Relaxed point defects in La3Bi5O8I8 (Cmm2)

Each is one defect in a periodic cell, named by the atoms that it adds and removes. Nearby atoms may have rearranged, and its site needn't be the most stable one. Unless it was free, the lattice is the bulk crystal's, which may come from another functional.

Pb in place of one Bi atom (Bi9I16La6O16Pb, charge -1), relaxed in r2SCAN+rVV10:
48
Lattice="0 11.4516 0 -11.4584 0 0 -5.7292 5.7258 9.2346" pbc="T T T"
O -7.157 4.241 0.01
O -4.298 4.243 0.01
O -7.158 7.204 0.005
O -4.296 7.204 0.004
O -10.016 9.989 -0.001
O -1.441 9.988 0.001
Bi -8.616 2.869 1.156
Bi -2.848 2.867 1.159
Bi -8.614 8.579 1.158
Bi -2.846 8.579 1.157
Bi -5.731 11.445 1.186
La -5.728 5.726 1.292
La -11.457 11.451 1.283
Pb -11.46 5.724 1.357
I -8.566 11.441 3.028
I -2.881 11.438 3.039
I -11.463 2.792 3.105
I -5.732 2.856 3.083
I -8.532 5.708 3.067
I -2.917 5.712 3.064
I -5.734 8.602 3.078
I -11.458 8.658 3.114
I -11.467 5.736 6.145
I -14.304 8.577 6.13
I -8.593 8.587 6.129
I -14.298 14.308 6.131
I -8.602 14.304 6.135
I -5.725 5.737 6.169
I -11.456 11.465 6.206
I -5.734 11.464 6.166
La -14.332 5.721 7.951
La -8.589 5.721 7.955
La -14.342 11.446 7.989
La -8.578 11.445 7.985
Bi -11.46 8.584 8.1
Bi -5.731 8.608 8.108
Bi -11.459 14.311 8.099
Bi -5.73 14.288 8.107
O -15.745 7.184 9.23
O -12.86 7.164 9.226
O -10.057 7.164 9.232
O -7.17 7.183 9.231
O -15.734 9.943 9.204
O -7.179 9.946 9.207
O -15.737 12.952 9.205
O -7.18 12.952 9.204
O -12.859 15.733 9.229
O -10.055 15.731 9.23

Pb in place of one Bi atom (Bi9I16La6O16Pb, charge +1), relaxed in r2SCAN+rVV10:
48
Lattice="0 11.4516 0 -11.4584 0 0 -5.7292 5.7258 9.2346" pbc="T T T"
O -7.101 1.409 0.009
O -4.329 1.438 0.019
O -10.039 1.473 0.021
O -1.457 1.48 0.001
O -7.149 4.249 0.021
O -10.085 4.312 0.002
O -1.399 4.276 0.018
O -10.058 7.173 0.015
O -10.021 9.966 -0.001
O -7.129 10.006 0.016
O -4.335 10.01 0.007
Bi -2.869 2.866 1.146
Bi -11.457 5.723 1.174
Bi -8.594 8.593 1.167
Bi -2.862 8.58 1.164
Bi -5.725 11.446 1.181
Pb -8.598 2.865 1.302
La -5.712 5.732 1.27
La -11.474 11.443 1.272
I -11.446 2.841 3.129
I -5.725 2.875 3.116
I -2.847 5.702 3.054
I -8.568 5.758 3.05
I -11.472 8.599 3.117
I -5.716 8.573 3.114
I -8.612 11.395 3.054
I -2.87 11.442 3.068
I -11.477 5.742 6.148
I -14.307 8.572 6.141
I -8.569 8.598 6.103
I -5.752 11.467 6.146
I -14.322 14.32 6.101
I -8.576 14.299 6.11
I -5.711 5.732 6.174
I -11.452 11.466 6.169
La -8.592 11.435 7.939
La -14.329 5.744 7.976
La -8.598 5.73 7.951
La -14.321 11.432 7.975
Bi -11.495 8.571 8.118
Bi -5.7 8.588 8.116
Bi -11.462 14.32 8.1
Bi -5.724 14.305 8.096
O -10.003 9.967 9.233
O -12.898 12.941 9.233
O -10.004 12.937 9.211
O -7.124 12.884 9.232
O -7.181 15.685 9.224
